Relaxed point defects in TaRh4Zn3 (P4/mmm)

Each is one defect in a periodic cell, named by the atoms that it adds and removes. Nearby atoms may have rearranged, and its site needn't be the most stable one. Unless it was free, the lattice is the bulk crystal's, which may come from another functional.

One interstitial Co atom (CoRh32Ta8Zn24, net moment 2.1 μB), relaxed in r2SCAN with the lattice free:
65
Lattice="8.6017 -0.0049 6.1493 8.5893 -0.0173 -6.1319 -0.0173 8.5893 -6.1319" pbc="T T T"
Zn 8.57 8.567 -9.212
Rh 10.718 4.285 -7.663
Rh 8.562 6.418 -7.684
Rh 10.752 8.344 -7.735
Rh 6.42 8.559 -7.684
Ta 8.554 4.286 -6.141
Zn 6.424 6.422 -6.139
Zn 10.723 6.385 -6.119
Ta 12.868 8.55 -6.141
Ta 4.289 8.552 -6.141
Rh 4.42 2.118 -4.553
Rh 8.532 2.125 -4.612
Rh 6.422 4.282 -4.596
Rh 10.723 4.311 -4.61
Rh 15.022 4.27 -4.58
Rh 2.121 4.418 -4.553
Rh 4.284 6.42 -4.597
Rh 8.567 6.434 -4.599
Rh 12.879 6.413 -4.58
Rh 17.159 6.41 -4.581
Rh 2.128 8.529 -4.612
Rh 15.019 8.55 -4.581
Rh 6.437 8.565 -4.599
Rh 10.722 8.437 -4.534
Zn 10.74 2.131 -3.409
Zn 6.401 2.126 -3.088
Zn 15.014 2.112 -3.051
Zn 4.278 4.275 -3.066
Zn 8.572 4.295 -3.091
Zn 12.874 4.265 -3.075
Zn 2.128 6.398 -3.088
Zn 6.429 6.426 -3.078
Zn 10.721 6.405 -3.051
Zn 15.022 6.413 -3.06
Zn 4.298 8.569 -3.091
Zn 8.567 8.565 -3.053
Zn 17.163 4.267 -3.045
Zn 12.876 8.554 -3.045
Zn 2.132 2.13 -2.848
Rh 12.971 2.116 -1.556
Rh 8.364 2.161 -1.603
Rh 6.417 4.293 -1.551
Rh 10.725 4.362 -1.556
Rh 4.295 6.415 -1.551
Rh 4.305 2.126 -1.531
Rh 17.15 2.114 -1.52
Rh 15.016 4.271 -1.539
Rh 8.565 6.42 -1.542
Rh 12.88 6.407 -1.539
Rh 10.723 8.541 -1.52
Rh 6.422 8.562 -1.542
Co 10.61 2.001 -1.156
Ta 8.607 -0.002 -0.03
Zn 2.133 2.131 -0.01
Zn 6.405 2.131 0.013
Zn 15.042 2.115 -0.002
Ta 4.299 4.297 -0.004
Ta 8.569 4.276 -0.009
Ta 12.878 4.269 0.001
Zn 6.428 6.425 0.008
Zn 10.724 6.433 -0.002
Ta 8.561 8.558 0.009
Zn 10.757 2.148 0.962
Rh 4.331 2.131 1.522
Rh 8.457 2.131 1.598
